Relaxed structures from a DFT study of SiH3SiHSiH3 adsorbed on Si-terminated Mo3Si(110)

They can include metastable forms and reference structures, such as a clean host or a free molecule. Learned potentials proposed many of the starting structures, and made any amorphous part.

A slab (H7Mo48Si27), relaxed in rev-vdW-DF2 with the first 32 atoms held:
82
Lattice="11.9807 0 0 -3.9936 11.2955 0 0 0 25" pbc="T T F"
Si 5.99 0 6
Si 9.984 1.412 6
Si 1.997 2.824 6
Si 5.99 4.236 6
Si -1.997 5.648 6
Si 1.997 7.06 6
Si 5.99 8.472 6
Si -1.997 9.884 6
Mo 0.499 0.706 6.865
Mo 3.494 0.706 6.865
Mo -0.499 3.53 6.865
Mo 8.486 3.53 6.865
Mo 4.493 6.354 6.865
Mo 7.488 6.354 6.865
Mo 0.499 9.178 6.865
Mo 3.494 9.178 6.865
Mo 7.987 0.706 7.729
Mo 5.99 2.118 7.729
Mo 3.994 3.53 7.729
Mo 1.997 4.942 7.729
Mo 0 6.354 7.729
Mo -1.997 7.766 7.729
Mo 7.987 9.178 7.729
Mo 5.99 10.589 7.729
Mo 1.498 2.118 8.594
Mo 10.483 2.118 8.594
Mo 6.489 4.942 8.594
Mo 9.485 4.942 8.594
Mo 2.496 7.766 8.594
Mo 5.491 7.766 8.594
Mo -1.498 10.589 8.594
Mo 1.498 10.589 8.594
Si 3.971 1.409 9.44
Si 7.988 2.834 9.429
Si -0.006 4.221 9.444
Si 3.982 5.645 9.436
Si 7.986 7.039 9.44
Si 0.005 8.469 9.435
Si 3.993 9.883 9.409
Si -3.986 11.294 9.426
Mo 9.423 0.619 10.316
Mo 6.546 0.802 10.317
Mo 5.4 3.467 10.319
Mo 1.436 6.278 10.323
Mo -1.402 6.409 10.33
Mo -2.523 9.064 10.321
Mo 6.558 9.263 10.315
Mo 2.515 3.632 10.37
Mo 1.98 0.652 11.14
Mo -0.028 2.087 11.142
Mo 7.964 4.922 11.15
Mo 4.026 7.793 11.129
Mo 2.015 9.217 11.131
Mo 9.969 3.505 11.16
Mo 5.984 6.349 11.162
Mo 0.003 10.581 11.16
Mo 4.437 2.017 12.073
Mo 7.523 2.188 12.114
Mo 8.426 7.66 12.085
Mo 4.45 10.527 12.1
Mo 7.542 10.637 12.117
Mo 0.426 4.884 12.264
Mo 3.558 5.098 12.256
Mo -0.396 7.86 12.254
Si 2.033 7.114 12.612
Si 6.037 0.067 12.693
Si 9.934 1.338 12.693
Si 1.998 2.717 12.678
Si 5.929 4.155 12.702
Si 9.97 5.681 12.662
Si 6.044 8.534 12.686
Si -2.049 9.789 12.7
H 3.52 5.003 14.099
H -0.545 7.911 14.075
Si 1.942 4.425 14.225
Si 0.064 6.361 14.385
H 1.268 6.776 15.219
H -0.973 6.045 15.43
Si 2.085 3.769 16.471
H 0.943 2.846 16.733
H 3.382 3.06 16.672
H 2.006 4.945 17.387

A slab (H7Mo48Si27), relaxed in rev-vdW-DF2 with the first 32 atoms held:
82
Lattice="11.9807 0 0 -3.9936 11.2955 0 0 0 25" pbc="T T F"
Si 5.99 0 6
Si 9.984 1.412 6
Si 1.997 2.824 6
Si 5.99 4.236 6
Si -1.997 5.648 6
Si 1.997 7.06 6
Si 5.99 8.472 6
Si -1.997 9.884 6
Mo 0.499 0.706 6.865
Mo 3.494 0.706 6.865
Mo -0.499 3.53 6.865
Mo 8.486 3.53 6.865
Mo 4.493 6.354 6.865
Mo 7.488 6.354 6.865
Mo 0.499 9.178 6.865
Mo 3.494 9.178 6.865
Mo 7.987 0.706 7.729
Mo 5.99 2.118 7.729
Mo 3.994 3.53 7.729
Mo 1.997 4.942 7.729
Mo 0 6.354 7.729
Mo -1.997 7.766 7.729
Mo 7.987 9.178 7.729
Mo 5.99 10.589 7.729
Mo 1.498 2.118 8.594
Mo 10.483 2.118 8.594
Mo 6.489 4.942 8.594
Mo 9.485 4.942 8.594
Mo 2.496 7.766 8.594
Mo 5.491 7.766 8.594
Mo -1.498 10.589 8.594
Mo 1.498 10.589 8.594
Si 0.004 0.005 9.427
Si 3.99 1.4 9.45
Si -0.001 4.221 9.433
Si 3.998 5.65 9.434
Si 7.982 7.055 9.417
Si 0.012 8.472 9.429
Si 3.968 9.877 9.442
Si 7.971 2.812 9.454
Mo 9.405 0.631 10.3
Mo 5.432 3.464 10.322
Mo 2.584 3.591 10.319
Mo 1.466 6.251 10.318
Mo -1.432 6.439 10.314
Mo -2.558 9.089 10.316
Mo 6.55 9.264 10.315
Mo 6.506 0.802 10.384
Mo -0.019 2.1 11.136
Mo 8.014 4.97 11.142
Mo 6.001 6.379 11.149
Mo -0.024 10.555 11.136
Mo 1.986 0.678 11.156
Mo 9.98 3.532 11.151
Mo 3.994 7.76 11.16
Mo 1.981 9.142 11.155
Mo 0.436 4.845 12.076
Mo 8.445 7.702 12.097
Mo -0.445 7.817 12.116
Mo 4.441 10.499 12.064
Mo 7.537 10.639 12.111
Mo 4.387 2.067 12.239
Mo 7.598 2.284 12.217
Mo 3.582 5.044 12.228
Si 1.966 2.86 12.646
Si 6.002 4.23 12.632
Si 9.96 1.306 12.655
Si -1.943 5.711 12.686
Si 1.943 6.975 12.697
Si 6.033 8.54 12.69
Si -2.034 9.811 12.694
Si 2.017 11.244 12.723
H 8.232 2.416 13.992
H 3.412 5.114 14.04
Si 3.971 3.549 14.381
Si 5.24 1.196 14.525
Si 7.287 2.05 15.208
H 2.839 3.258 15.334
H 5.097 3.994 15.283
H 4.441 0.477 15.578
H 8.188 1.046 15.854
H 7.328 3.323 15.989

A slab (H7Mo48Si27), relaxed in rev-vdW-DF2 with the first 32 atoms held:
82
Lattice="11.9807 0 0 -3.9936 11.2955 0 0 0 25" pbc="T T F"
Si 5.99 0 6
Si 9.984 1.412 6
Si 1.997 2.824 6
Si 5.99 4.236 6
Si -1.997 5.648 6
Si 1.997 7.06 6
Si 5.99 8.472 6
Si -1.997 9.884 6
Mo 0.499 0.706 6.865
Mo 3.494 0.706 6.865
Mo -0.499 3.53 6.865
Mo 8.486 3.53 6.865
Mo 4.493 6.354 6.865
Mo 7.488 6.354 6.865
Mo 0.499 9.178 6.865
Mo 3.494 9.178 6.865
Mo 7.987 0.706 7.729
Mo 5.99 2.118 7.729
Mo 3.994 3.53 7.729
Mo 1.997 4.942 7.729
Mo 0 6.354 7.729
Mo -1.997 7.766 7.729
Mo 7.987 9.178 7.729
Mo 5.99 10.589 7.729
Mo 1.498 2.118 8.594
Mo 10.483 2.118 8.594
Mo 6.489 4.942 8.594
Mo 9.485 4.942 8.594
Mo 2.496 7.766 8.594
Mo 5.491 7.766 8.594
Mo -1.498 10.589 8.594
Mo 1.498 10.589 8.594
Si 0.023 0.004 9.446
Si 3.984 1.412 9.424
Si 7.99 2.823 9.407
Si -0.011 4.238 9.44
Si 3.986 5.667 9.43
Si 0.005 8.485 9.443
Si 3.997 9.87 9.43
Si 8.005 7.06 9.452
Mo 9.43 0.608 10.316
Mo 6.56 0.79 10.313
Mo 5.418 3.438 10.316
Mo 2.517 3.645 10.319
Mo 1.398 6.299 10.326
Mo -1.444 6.434 10.339
Mo 6.598 9.232 10.322
Mo -2.506 9.08 10.36
Mo 2.017 0.76 11.144
Mo 9.963 3.49 11.136
Mo 7.944 4.905 11.118
Mo 5.983 6.334 11.124
Mo 0.034 10.626 11.134
Mo -0.002 2.128 11.167
Mo 4.021 7.783 11.153
Mo 2.018 9.205 11.159
Mo 4.44 2.074 12.111
Mo 7.525 2.177 12.105
Mo 3.551 5.042 12.084
Mo 4.466 10.518 12.119
Mo 7.548 10.679 12.077
Mo 0.385 4.865 12.265
Mo 8.404 7.572 12.326
Mo -0.412 7.851 12.258
Si 9.926 5.58 12.636
Si 6.042 0.074 12.692
Si 9.938 1.341 12.692
Si 2.043 2.925 12.701
Si 5.943 4.19 12.697
Si 2.015 7.029 12.651
Si 6.059 8.537 12.694
Si -1.99 9.979 12.677
H 0.546 4.841 14.083
Si -2.015 8.221 14.181
Si -0.03 6.405 14.389
H 6.542 5.758 14.533
Si 7.533 6.894 14.73
H -1.224 6.022 15.243
H 1.034 6.71 15.406
H 6.839 7.944 15.556
H -2.013 8.533 15.644
H 8.52 6.299 15.701

A slab (H7Mo48Si27), relaxed in rev-vdW-DF2 with the first 32 atoms held:
82
Lattice="11.9807 0 0 -3.9936 11.2955 0 0 0 25" pbc="T T F"
Si 5.99 0 6
Si 9.984 1.412 6
Si 1.997 2.824 6
Si 5.99 4.236 6
Si -1.997 5.648 6
Si 1.997 7.06 6
Si 5.99 8.472 6
Si -1.997 9.884 6
Mo 0.499 0.706 6.865
Mo 3.494 0.706 6.865
Mo -0.499 3.53 6.865
Mo 8.486 3.53 6.865
Mo 4.493 6.354 6.865
Mo 7.488 6.354 6.865
Mo 0.499 9.178 6.865
Mo 3.494 9.178 6.865
Mo 7.987 0.706 7.729
Mo 5.99 2.118 7.729
Mo 3.994 3.53 7.729
Mo 1.997 4.942 7.729
Mo 0 6.354 7.729
Mo -1.997 7.766 7.729
Mo 7.987 9.178 7.729
Mo 5.99 10.589 7.729
Mo 1.498 2.118 8.594
Mo 10.483 2.118 8.594
Mo 6.489 4.942 8.594
Mo 9.485 4.942 8.594
Mo 2.496 7.766 8.594
Mo 5.491 7.766 8.594
Mo -1.498 10.589 8.594
Mo 1.498 10.589 8.594
Si 3.993 1.391 9.44
Si 7.993 2.822 9.435
Si -0.001 4.235 9.409
Si 4.001 5.646 9.426
Si 7.965 7.057 9.44
Si 0.001 8.482 9.429
Si 3.988 9.869 9.444
Si 7.975 11.293 9.436
Mo 9.423 0.63 10.324
Mo 6.585 0.761 10.33
Mo 5.464 3.417 10.321
Mo 2.565 3.616 10.315
Mo 1.436 6.267 10.316
Mo -1.441 6.45 10.318
Mo -2.587 9.115 10.319
Mo 6.508 9.28 10.371
Mo 0.033 2.145 11.129
Mo 10.002 3.569 11.131
Mo 5.974 6.3 11.14
Mo 3.966 7.735 11.142
Mo -0.023 10.57 11.149
Mo 1.99 0.701 11.162
Mo 7.99 4.934 11.159
Mo 1.982 9.153 11.16
Mo 4.433 2.013 12.085
Mo 0.457 4.879 12.1
Mo 3.549 4.99 12.117
Mo 8.431 7.665 12.073
Mo -0.464 7.835 12.114
Mo 7.591 2.213 12.254
Mo 4.419 10.533 12.264
Mo 7.552 10.746 12.256
Si 10.02 1.466 12.612
Si 5.977 0.034 12.663
Si 2.051 2.886 12.686
Si 5.938 4.142 12.7
Si -1.95 5.714 12.693
Si 1.947 6.986 12.693
Si 5.992 8.364 12.679
Si -2.057 9.803 12.702
H 7.441 2.265 14.075
H 7.515 10.648 14.098
Si 5.936 10.073 14.225
Si 8.052 0.716 14.385
H 9.256 1.132 15.219
H 7.015 0.4 15.43
Si 6.077 9.424 16.473
H 4.923 8.518 16.744
H 7.365 8.697 16.669
H 6.019 10.604 17.383

A slab (H7Mo48Si27), relaxed in rev-vdW-DF2 with the first 32 atoms held:
82
Lattice="11.9807 0 0 -3.9936 11.2955 0 0 0 25" pbc="T T F"
Si 5.99 0 6
Si 9.984 1.412 6
Si 1.997 2.824 6
Si 5.99 4.236 6
Si -1.997 5.648 6
Si 1.997 7.06 6
Si 5.99 8.472 6
Si -1.997 9.884 6
Mo 0.499 0.706 6.865
Mo 3.494 0.706 6.865
Mo -0.499 3.53 6.865
Mo 8.486 3.53 6.865
Mo 4.493 6.354 6.865
Mo 7.488 6.354 6.865
Mo 0.499 9.178 6.865
Mo 3.494 9.178 6.865
Mo 7.987 0.706 7.729
Mo 5.99 2.118 7.729
Mo 3.994 3.53 7.729
Mo 1.997 4.942 7.729
Mo 0 6.354 7.729
Mo -1.997 7.766 7.729
Mo 7.987 9.178 7.729
Mo 5.99 10.589 7.729
Mo 1.498 2.118 8.594
Mo 10.483 2.118 8.594
Mo 6.489 4.942 8.594
Mo 9.485 4.942 8.594
Mo 2.496 7.766 8.594
Mo 5.491 7.766 8.594
Mo -1.498 10.589 8.594
Mo 1.498 10.589 8.594
Si 3.993 1.399 9.437
Si 7.989 2.833 9.436
Si -0.006 4.23 9.421
Si 4.008 5.65 9.432
Si 7.966 7.051 9.444
Si 0.011 8.476 9.427
Si 7.979 11.293 9.444
Si 3.985 9.877 9.45
Mo 9.399 0.656 10.314
Mo 6.57 0.771 10.321
Mo 5.462 3.43 10.322
Mo 2.565 3.616 10.316
Mo 1.438 6.263 10.314
Mo -1.437 6.438 10.317
Mo -2.552 9.086 10.302
Mo 6.499 9.268 10.372
Mo 2.001 0.704 11.146
Mo 0.025 2.147 11.133
Mo 3.974 7.734 11.139
Mo -0.017 10.567 11.142
Mo 9.989 3.549 11.157
Mo 7.99 4.946 11.167
Mo 5.976 6.326 11.161
Mo 1.994 9.156 11.157
Mo 7.582 10.729 12.038
Mo 4.435 2.023 12.083
Mo 0.457 4.878 12.097
Mo 3.546 4.99 12.124
Mo 8.445 7.706 12.088
Mo -0.453 7.827 12.106
Mo 7.586 2.216 12.231
Mo 4.407 10.545 12.246
Si 10.022 1.372 12.646
Si 5.971 0.039 12.654
Si 2.052 2.889 12.684
Si 5.943 4.151 12.7
Si -1.952 5.722 12.692
Si 1.952 6.989 12.682
Si -2.051 9.814 12.688
Si 6.021 8.436 12.751
H 7.454 2.257 14.049
Si 8.017 0.692 14.398
Si 5.053 9.502 14.57
H 6.873 0.422 15.346
H 9.158 1.125 15.283
H 2.07 8.657 15.37
H 6.138 10.026 15.464
H 3.654 6.839 15.65
Si 3.453 8.312 15.822
H 3.588 8.65 17.272
